Relaxed structures: P63mc AlN(10-10) on Pnnm FeAs2(010)

2 cells of AlN(10-10) on 2 of FeAs2(010), with [1-213] along [001]; the film is strained by +2.1% and −4.7% in the plane and +0.9% along its normal. The learned potential PET-MAD placed the film on the substrate, for up to three pairs of terminations. DFT then relaxed up to 6 Å on each side of the interface, with the rest of the substrate held and the rest of the film rigid, and the same atoms of each slab alone.

The interface (28 Al, 32 As, 16 Fe and 28 N atoms), relaxed in r2SCAN+rVV10:
104
Lattice="-5.7271 0 0 -2.8636 -5.2411 0 0 0 56" pbc="T T F"
As -5.724 -0.95 7.362
As -2.861 -0.95 7.362
Fe -4.296 -2.553 8.321
Fe -1.433 -2.553 8.321
As -5.722 -4.279 9.005
As -2.859 -4.279 9.005
As -4.294 -1.678 10.393
As -1.43 -1.678 10.393
Fe -5.724 -5.236 11.181
Fe -2.861 -5.236 11.181
As -7.157 -3.574 11.998
As -4.293 -3.574 11.998
As -5.727 -0.936 13.318
As -2.864 -0.936 13.318
Fe -4.295 -2.621 14.136
Fe -1.432 -2.621 14.136
As -5.727 -4.306 14.954
As -2.864 -4.306 14.954
As -4.295 -1.685 16.294
As -1.432 -1.685 16.294
Fe -2.864 0 17.112
Fe 0 0 17.112
As -7.159 -3.556 17.93
As -4.295 -3.556 17.93
As -5.727 -0.936 19.27
As -2.864 -0.936 19.27
Fe -4.295 -2.621 20.088
Fe -1.432 -2.621 20.088
As -5.727 -4.306 20.906
As -2.864 -4.306 20.906
As -4.295 -1.685 22.246
As -1.432 -1.685 22.246
Fe -2.864 0 23.064
Fe 0 0 23.064
As -7.159 -3.556 23.882
As -4.295 -3.556 23.882
As -5.746 -0.927 25.205
As -2.849 -0.942 25.212
Fe -4.305 -2.574 26.002
Fe -7.155 -2.633 26.076
As -5.716 -4.31 26.838
As -2.896 -4.277 26.836
As -4.347 -1.56 28.084
As -1.397 -1.633 28.27
Fe -2.929 -5.126 28.984
Fe -2.854 -0.023 29.017
As -4.384 -3.439 29.613
As -7.138 -3.642 29.76
Al -3.102 -4.736 31.607
N -7.235 -3.623 31.637
N -2.889 -0.974 31.562
Al -4.383 -2.04 31.677
Al -5.914 -4.654 32.512
Al -1.652 -1.963 32.489
N -5.723 -1.079 32.541
N -4.296 -3.689 32.608
N -6.472 -4.938 34.301
N -2.157 -2.314 34.293
Al -5.2 -0.718 34.329
Al -3.755 -3.339 34.351
Al -6.634 -3.321 35.237
Al -2.346 -0.702 35.239
N -3.589 -4.958 35.271
N -5.017 -2.329 35.267
Al -3.053 -4.636 37.038
N -7.169 -3.633 37.025
Al -4.484 -2.016 37.038
N -2.874 -1.012 37.025
Al -5.916 -4.637 37.96
N -4.306 -3.633 37.972
Al -1.621 -2.016 37.96
N -5.738 -1.012 37.972
N -6.454 -4.943 39.736
Al -3.768 -3.326 39.748
N -2.158 -2.323 39.736
Al -5.2 -0.705 39.748
N -3.591 -4.943 40.683
Al -6.632 -3.326 40.67
N -5.022 -2.322 40.683
Al -2.337 -0.706 40.67
N -7.169 -3.633 42.446
N -2.874 -1.012 42.446
Al -3.053 -4.636 42.459
Al -4.484 -2.016 42.459
Al -5.916 -4.637 43.381
N -4.306 -3.633 43.394
Al -1.621 -2.016 43.381
N -5.738 -1.012 43.394
N -6.461 -4.946 45.158
Al -3.778 -3.333 45.176
N -2.166 -2.325 45.158
Al -5.21 -0.712 45.176
N -3.591 -4.943 46.099
Al -6.619 -3.319 46.051
N -5.023 -2.323 46.099
Al -2.324 -0.698 46.051
N -7.203 -3.641 47.879
N -2.907 -1.02 47.879
Al -3.079 -4.654 47.959
Al -4.511 -2.033 47.959
Al -5.806 -4.571 48.559
Al -1.511 -1.95 48.559
N -4.334 -3.644 48.771
N -5.766 -1.023 48.771

The strained slab of P63mc AlN(10-10) alone (28 Al and 28 N atoms), relaxed in r2SCAN+rVV10:
56
Lattice="-5.7271 0 0 -2.8636 -5.2411 0 0 0 30.24" pbc="T T F"
N -7.199 -3.518 6.54
N -2.904 -0.898 6.54
Al -2.944 -4.443 6.765
Al -4.376 -1.822 6.765
Al -5.947 -4.529 7.357
N -4.344 -3.515 7.449
Al -1.652 -1.909 7.356
N -5.776 -0.895 7.449
N -6.463 -4.818 9.219
N -2.168 -2.197 9.219
Al -3.767 -3.194 9.27
Al -5.198 -0.573 9.27
Al -6.65 -3.207 10.144
Al -2.355 -0.587 10.144
N -3.605 -4.819 10.171
N -5.037 -2.198 10.171
Al -3.062 -4.51 11.949
N -7.178 -3.506 11.936
Al -4.493 -1.889 11.949
N -2.883 -0.886 11.936
Al -5.925 -4.51 12.87
N -4.316 -3.506 12.883
Al -1.63 -1.889 12.87
N -5.747 -0.885 12.883
N -6.463 -4.816 14.646
N -2.167 -2.196 14.646
Al -3.778 -3.199 14.659
Al -5.209 -0.579 14.659
N -3.6 -4.816 15.594
Al -6.641 -3.199 15.581
N -5.031 -2.196 15.594
Al -2.346 -0.579 15.581
Al -3.062 -4.51 17.37
N -7.178 -3.506 17.357
Al -4.493 -1.889 17.37
N -2.883 -0.886 17.357
Al -5.925 -4.51 18.292
N -4.316 -3.506 18.305
Al -1.63 -1.889 18.292
N -5.747 -0.885 18.305
N -6.471 -4.819 20.069
Al -3.787 -3.206 20.087
N -2.175 -2.198 20.069
Al -5.219 -0.585 20.087
N -3.6 -4.817 21.01
Al -6.628 -3.192 20.962
N -5.032 -2.196 21.01
Al -2.333 -0.572 20.962
N -7.212 -3.514 22.79
N -2.916 -0.893 22.79
Al -3.088 -4.527 22.87
Al -4.52 -1.906 22.87
Al -5.816 -4.444 23.47
Al -1.52 -1.823 23.47
N -4.343 -3.517 23.682
N -5.775 -0.896 23.682
